Relaxed structures: LuSn on amorphous HfO2

The learned potential PET-MAD made the oxide and the electrode by melting and quenching. DFT then relaxed the atoms toward forces of 0.1 eV/Å.

A periodic stack of oxide and electrode (Hf42Lu22O84Sn21), relaxed in r2SCAN:
169
Lattice="10.5 0 0 0 10.5 0 0 0 25.4472" pbc="T T T"
O 7.261 1.019 0.078
O 10.074 0.336 0.174
O 4.328 3.74 0.205
Hf 8.694 5.564 0.173
O 1.79 6.26 0.171
Hf 3.376 1.879 0.325
Hf 6.728 2.965 0.754
O 8.674 3.599 0.912
O 4.746 8.613 0.869
Hf 5.812 10.331 0.987
Hf 5.926 6.794 1.291
O 2.136 8.623 1.322
O 7.442 9.081 1.271
O 10.224 5.564 1.443
O 3.949 6.323 1.47
O 5.159 1.821 1.653
O 10.104 8.23 1.708
O 2.731 0.521 1.753
O 2.385 3.078 1.752
Hf 0.51 10.088 1.803
Hf 0.33 3.648 1.863
O 7.899 6.272 2.039
Hf 1.139 6.897 2.03
O 5.913 4.574 2.229
Hf 3.825 4.507 2.365
O 0.228 1.617 2.498
O 7.356 2.325 2.77
O 9.191 10.196 2.888
Hf 8.309 8.22 2.963
O 5.399 10.213 2.962
O 1.485 5.159 3.102
Hf 3.448 9.327 3.123
O 6.084 7.517 3.156
Hf 2.143 1.771 3.49
Hf 7.563 4.61 3.519
O 1.438 10.107 3.684
Hf 8.954 1.442 3.792
O 3.898 2.968 3.849
O 9.46 3.675 3.753
O 2.095 7.72 3.803
Hf 5.586 1.614 3.93
O 3.925 5.465 4.08
O 9.854 7.655 4.337
O 3.659 0.483 4.435
O 7.574 8.983 4.636
O 6.307 3.705 4.74
Hf 0.857 4.206 4.818
O 7.704 6.133 4.843
O 7.298 1.036 4.949
O 4.147 8.465 4.938
O 1.27 2.312 5.315
Hf 6.044 7.714 5.259
Hf 0.705 8.926 5.296
Hf 3.083 6.739 5.441
O 9.756 0.451 5.509
Hf 4.602 4.084 5.704
O 4.853 1.962 6.001
O 2.449 4.77 6.037
O 5.096 6.098 6.022
O 10.149 5.066 6.25
Hf 9.092 6.812 6.181
O 1.227 7.213 6.287
Hf 7.937 10.072 6.318
O 1.995 10.092 6.448
Hf 4.014 0.253 6.488
O 5.714 9.668 6.64
O 9.716 8.82 6.83
O 7.37 7.888 6.881
Lu 0.728 1.188 7.007
Lu 1.174 5.51 7.895
Sn 3.955 6.753 8.446
Sn 5.395 4.08 8.707
Lu 6.229 8.628 8.714
Sn 7.25 1.088 8.783
Sn 2.842 2.303 8.91
Sn 8.235 6.085 9.068
Lu 9.678 8.783 9.096
Sn 10.007 1.423 9.72
Sn 1.892 7.824 10.171
Lu 8.032 3.501 10.732
Lu 5.054 1.85 10.842
Sn 10.3 5.826 11.068
Lu 1.812 0.086 11.188
Lu 3.978 5.745 11.321
Lu 1.289 3.259 11.491
Sn 4.702 8.866 11.459
Lu 7.7 10.424 11.633
Lu 7.432 7.216 11.947
Sn 10.126 8.661 12.288
Sn 6.278 4.569 12.883
Sn 9.578 1.808 13.063
Sn 3.765 0.861 13.422
Lu 2.385 8.518 13.794
Lu 9.369 4.841 13.895
Sn 2.079 5.232 13.874
Lu 6.535 1.957 14.15
Sn 6.116 9.335 14.187
Lu 4.916 6.517 14.734
Lu 1.49 2.208 14.876
Lu 9.086 9.778 14.861
Sn 8.109 6.925 15.733
Sn 9.287 2.684 16.111
Sn 3.738 3.924 16.053
Lu 0.733 6.824 16.377
Sn 1.146 10.036 16.477
Lu 3.972 0.9 16.737
Lu 6.768 4.356 16.692
Sn 3.389 8.213 16.819
Sn 6.975 1.347 17.341
Lu 6.314 8.947 17.35
O 0.069 6.502 18.361
Lu 9.455 10.446 18.445
O 7.26 4.809 18.685
Hf 8.48 6.484 18.68
O 8.127 8.546 18.736
O 3.581 1.28 18.839
Hf 1.738 2.129 19.284
O 5.689 9.752 19.473
O 1.861 4.08 19.551
O 10.326 1.578 19.721
Hf 5.206 1.158 20.066
Hf 1 5.989 20.108
O 6.951 6.81 20.143
O 5.041 3.31 20.301
O 9.446 5.621 20.425
Hf 7.129 8.845 20.526
Hf 6.575 4.746 20.641
O 3.013 6.144 20.623
O 9.095 9.968 20.587
O 2.872 9.547 21.019
O 7.989 3.349 21.12
O 2.475 2.117 21.154
Hf 3.299 4.126 21.245
Hf 8.946 1.463 21.34
O 0.876 7.678 21.256
O 6.988 0.75 21.356
Hf 3.372 7.817 21.807
O 5.403 8.128 21.859
O 0.97 4.889 21.964
O 5.009 5.116 21.999
O 4.685 0.978 22.102
Hf 10.168 8.972 22.133
Hf 9.316 4.653 22.17
O 8.217 8.224 22.198
O 0.608 0.31 22.412
Hf 2.785 0.349 22.485
O 9.925 2.769 22.647
O 7.442 5.515 22.579
O 8.667 0.596 23.325
O 3.166 3.931 23.304
Hf 6.702 7.376 23.258
Hf 6.341 0.898 23.419
O 2.696 6.604 23.371
O 3.124 9.069 23.582
O 6.293 2.887 23.94
Hf 5.142 4.572 23.972
Hf 1.487 5.031 23.974
O 9.91 5.4 23.987
O 10.099 8.662 24.048
Hf 0.14 1.558 24.112
O 6.642 9.433 24.056
O 2.128 1.219 24.292
O 5.102 6.698 24.501
O 4.726 0.691 24.809
Hf 8.529 9.498 24.941
O 7.859 7.337 24.955
O 0.772 3.303 25.132
Hf 3.242 7.681 25.119
O 6.709 4.982 25.369

A periodic stack of oxide and electrode (Hf42Lu22O84Sn21), relaxed in r2SCAN:
169
Lattice="10.5 0 0 0 10.5 0 0 0 26.16" pbc="T T T"
O 0.207 9.22 0.079
Hf 1.216 0.432 0.21
O 7.371 5.534 0.424
Hf 4.017 5.901 0.439
O 8.409 1.234 0.494
Hf 7.697 3.62 0.624
O 2.65 7.589 0.573
O 7.012 9.268 0.584
O 8.935 7.539 0.661
Hf 0.515 7.377 1.014
O 5.234 1.546 1.227
Hf 3.607 2.931 1.236
O 5.12 7.316 1.465
O 9.617 3.543 1.559
Hf 7.139 7.387 1.623
O 1.653 3.48 1.674
O 2.394 10.195 1.75
Hf 3.952 8.965 1.948
O 0.369 0.875 2.028
O 4.025 4.835 2.155
Hf 9.042 1.498 2.421
O 7.218 2.981 2.49
O 0.538 6.063 2.547
O 0.069 8.506 2.723
O 7.494 0.433 3.082
Hf 5.768 1.603 3.221
O 7.035 5.824 3.25
O 3.861 2.512 3.252
Hf 0.561 4.117 3.347
O 7.035 8.374 3.319
O 4.757 10.222 3.313
Hf 1.129 10.019 3.521
O 2.882 8.312 3.575
O 9.291 2.801 3.983
Hf 4.141 4.517 4.135
Hf 10.194 7.136 4.248
O 9.785 0.265 4.295
Hf 7.8 4.212 4.289
O 2.251 5.012 4.317
O 9.6 5.195 4.415
O 5.873 3.353 4.552
O 1.046 2.726 4.815
Hf 7.792 9.834 4.808
O 4.592 6.36 4.876
Hf 6.603 7.032 4.909
O 2.36 0.263 5.03
O 6.158 0.819 5.172
Hf 2.555 7.088 5.186
O 8.567 7.95 5.222
O 0.844 8.599 5.224
Hf 4.383 9.945 5.346
O 6.06 8.838 5.672
Hf 9.687 1.88 5.847
O 7.296 5.458 5.918
Hf 2.449 2.167 6.106
O 7.89 2.987 6.116
O 3.993 3.598 6.249
Hf 5.737 2.389 6.446
O 3.282 8.605 6.435
O 8.502 0.311 6.529
O 4.163 1.023 6.585
O 0.826 1.272 6.982
Lu 1.471 9.625 6.961
Sn 0.88 5.53 7.418
Lu 8.248 4.55 7.65
Lu 3.57 4.176 8.443
Lu 8.091 0.317 8.597
Lu 0.573 2.683 8.872
Sn 6.922 7.992 8.904
Sn 6.042 2.585 9.347
Lu 9.862 7.28 9.551
Sn 0.314 10.291 9.791
Sn 3.183 1.288 9.876
Sn 1.725 5.369 10.508
Lu 6.309 5.593 10.495
Sn 9.002 4.31 10.787
Lu 4.865 9.319 10.865
Sn 1.8 8.351 11.327
Sn 7.824 8.266 11.821
Lu 7.046 1.814 12.202
Lu 3.882 3.849 12.162
Lu 10.019 10.286 12.719
Lu 10.344 6.507 12.87
Sn 4.095 0.848 13.05
Sn 5.179 6.912 12.986
Sn 9.922 2.897 13.189
Lu 7.417 4.857 13.683
Lu 2.891 8.767 14.063
Sn 2.399 5.699 14.218
Lu 6.499 9.405 14.516
Sn 5.574 2.686 14.86
Lu 8.527 1.56 15.5
Sn 0.153 9.716 15.57
Lu 10.281 4.508 15.747
Sn 8.683 7.177 15.651
Lu 2.708 1.286 15.861
Lu 5.04 6.387 15.981
Sn 2.557 4.336 16.726
Sn 4.221 9.137 16.738
Sn 7.436 4.623 16.851
Lu 1.481 7.351 16.929
Sn 6.071 0.782 17.205
Sn 0.203 0.99 17.883
Lu 4.976 3.441 18.208
Lu 8.424 2.85 19.118
O 1.248 7.116 19.126
Hf 1.734 5.119 19.527
O 3.648 4.791 19.631
O 4.005 2.165 19.704
O 8.977 8.318 19.771
O 2.476 10.06 19.849
O 1.009 3.283 20.017
O 6.432 3.567 20.102
Hf 2.221 1.536 20.246
O 4.517 7.742 20.18
Hf 0.748 8.848 20.213
O 7.812 1.31 20.503
Hf 4.998 5.932 20.453
O 9.114 4.456 20.614
Hf 5.701 1.607 20.78
Hf 8.113 9.785 20.841
O 5.928 10.1 20.839
Hf 8.824 6.753 21.143
Hf 3.963 9.342 21.21
O 6.812 5.965 21.348
O 1.595 5.21 21.641
O 10.041 9.952 21.552
O 0.049 7.474 21.691
O 3.785 0.87 21.879
O 2.067 8.881 21.882
Hf 0.245 3.633 22.027
Hf 7.546 4.058 22.028
O 7.626 8.196 22.05
O 1.435 1.946 22.176
O 4.294 5.877 22.293
O 6.171 2.609 22.48
O 9.011 2.73 22.765
O 8.931 5.521 22.886
O 4.668 8.63 23.09
Hf 6.036 7.013 23.228
Hf 0.487 8.886 23.245
O 3.501 3.49 23.528
Hf 2.522 5.414 23.506
Hf 2.898 1.527 23.69
O 6.57 4.938 23.722
O 0.911 4.15 23.862
O 1.924 7.327 23.997
Hf 5.377 3.331 24.25
O 9.678 7.742 24.238
O 9.848 10.382 24.168
O 7.429 0.046 24.43
O 4.765 1.292 24.421
O 2.13 10.128 24.391
Hf 8.849 1.659 24.551
O 7.251 7.483 24.689
Hf 3.435 8.486 24.717
O 4.513 6.663 24.767
Hf 8.74 5.978 24.911
O 6.913 2.451 25.246
O 9.027 3.868 25.225
O 0.186 1.935 25.439
Hf 8.641 9.095 25.387
O 2.481 4.933 25.702
Hf 6.048 0.41 25.86
O 2.658 1.912 25.858
Hf 0.622 3.886 26.021
O 0.009 5.819 25.953
O 4.935 4.01 26.136
O 4.43 9.591 26.105

A periodic stack of oxide and electrode (Hf42Lu22O84Sn21), relaxed in r2SCAN:
169
Lattice="10.5 0 0 0 10.5 0 0 0 25.3312" pbc="T T T"
Hf 8.292 4.572 0.092
Hf 8.353 9.34 0.238
Hf 5.623 6.785 0.274
O 1.709 0.215 0.493
O 9.82 7.954 0.572
O 4.347 0.4 0.685
O 6.96 0.643 0.977
O 1.63 5.257 0.987
O 1.831 7.997 1.121
O 6.778 8.463 1.109
O 4.97 3.265 1.156
O 4.301 8.369 1.163
O 7.036 5.706 1.328
O 9.645 5.08 1.507
O 4.168 5.818 1.542
O 10.495 2.112 1.602
O 2.592 2.974 1.736
O 7.885 3.208 1.852
O 9.301 10.048 1.937
Hf 5.6 9.883 2.122
Hf 2.464 0.944 2.329
Hf 0.659 3.923 2.282
Hf 8.45 1.333 2.478
Hf 3.268 7.329 2.585
Hf 0.021 8.44 2.57
Hf 4.238 4.167 2.916
Hf 8.023 5.048 3.057
O 1.337 9.898 3.063
O 4.063 0.242 3.288
O 7.009 0.217 3.461
O 8.906 6.832 3.533
O 1.425 7.125 3.546
O 4.783 8.379 3.522
O 9.674 3.948 3.769
O 2.073 4.325 3.767
O 6.065 4.935 3.857
O 1.711 1.652 4.101
O 3.767 6.038 4.099
O 9.412 1.167 4.346
O 4.257 2.892 4.486
O 9.941 9.006 4.47
Hf 0.692 0.023 5.103
Hf 4.261 9.494 5.12
Hf 1.762 5.875 5.172
O 7.367 2.393 5.271
Hf 7.775 0.281 5.5
Hf 9.622 3.01 5.534
Hf 8.941 7.512 5.466
Hf 2.336 2.909 5.57
Hf 5.223 5.885 5.58
O 7.388 8.825 5.563
O 2.421 9.74 5.653
O 5.55 0.316 5.773
O 0.8 4.209 5.906
Hf 5.5 2.325 6.002
O 4.837 7.81 6.138
O 0.24 6.754 6.184
O 3.289 5.063 6.298
O 7.221 6.392 6.253
O 0.686 1.766 6.432
O 5.699 4.215 6.807
O 3.644 2.456 7.021
Lu 6.499 8.253 7.5
Lu 7.651 4.712 7.554
Sn 9.664 9.42 7.956
Lu 3.917 4.278 8.257
Lu 0.508 6.761 8.333
Sn 7.196 0.622 8.528
Lu 10.196 1.816 8.507
Sn 3.317 7.544 9.036
Sn 9.559 4.539 9.724
Sn 5.889 6.25 9.75
Lu 1.489 9.698 10.214
Sn 2.179 2.444 10.335
Lu 5.337 9.451 10.733
Lu 7.558 2.377 10.951
Lu 8.512 7 11.116
Sn 1.117 6.814 11.441
Lu 3.748 5.019 11.509
Sn 10.063 0.912 11.808
Sn 4.706 1.899 11.769
Lu 0.243 3.998 12.427
Sn 7.817 9.554 12.53
Sn 7.478 4.597 12.873
Sn 3.239 8.682 12.86
Lu 2.213 1.114 13.313
Lu 5.877 7.012 13.837
Lu 0.047 8.814 13.768
Lu 5.52 0.175 14.17
Lu 2.299 6.051 14.232
Lu 4.844 3.665 14.361
Lu 8.811 2.119 14.494
Sn 9.47 6.064 14.453
Sn 1.288 3.375 15.305
Sn 8.124 9.992 15.786
Sn 7.333 4.664 15.942
Lu 2.849 9.074 15.898
Sn 0.484 0.409 16.012
Sn 3.635 1.501 16.113
Sn 5.656 8.418 16.45
Sn 4.228 5.773 16.551
Sn 1.13 6.879 16.929
Lu 8.451 7.306 17.333
Lu 5.697 3.072 17.904
Lu 1.282 3.768 18.28
Hf 1.022 9.486 18.653
O 9.77 8.289 18.852
O 3.074 9.762 18.91
O 5.264 0.779 19
O 1.412 1.768 19.028
O 3.639 3.355 19.007
O 7.195 8.183 19.127
O 7.289 2.382 19.294
Hf 5.04 9.114 19.261
Hf 3.298 1.33 19.42
O 6.116 4.693 19.366
O 8.621 5.883 19.406
O 10.025 3.365 19.466
O 4.761 7.124 19.624
O 10.153 0.065 19.739
Hf 3.849 5.256 19.715
O 1.835 5.418 19.721
Hf 0.156 6.675 19.953
Hf 6.662 6.485 20.125
Hf 8.248 3.929 20.197
Hf 8.547 9.42 20.204
O 1.368 8.254 20.499
Hf 6.313 1.371 20.738
Hf 0.164 1.756 20.776
O 6.477 9.842 20.753
O 2.049 0.554 21.14
O 4.334 1.784 21.208
O 8.391 0.776 21.375
O 9.245 8.093 21.417
O 4.636 5.071 21.548
O 4.219 9.041 21.464
O 1.609 3.159 21.664
O 7.533 5.273 21.694
O 10.259 5.742 21.733
O 9.369 3.167 21.839
O 6.834 2.922 21.904
O 6.589 7.471 21.89
Hf 2.368 9.193 21.975
Hf 2.906 1.904 22.668
Hf 8.452 6.793 22.771
Hf 5.95 9.148 22.775
O 0.191 1.225 22.892
Hf 0.407 4.252 22.938
Hf 5.847 4.484 22.959
Hf 8.36 1.823 23.141
O 6.412 0.619 23.403
O 3.086 0.061 23.476
O 4.424 2.873 23.778
O 1.864 5.343 23.85
O 1.808 8.221 23.78
O 7.815 8.549 23.772
O 7.059 5.845 24.145
O 9.677 5.837 24.205
O 4.831 8.314 24.161
O 1.887 2.783 24.341
O 7.108 3.122 24.43
O 9.707 3.234 24.406
O 4.641 5.368 24.438
O 9.036 0.59 24.702
Hf 0.369 1.475 24.95
Hf 0.884 6.753 25.061
Hf 3.071 9.284 25.118
Hf 5.647 1.85 25.223
Hf 3.14 4.243 25.239
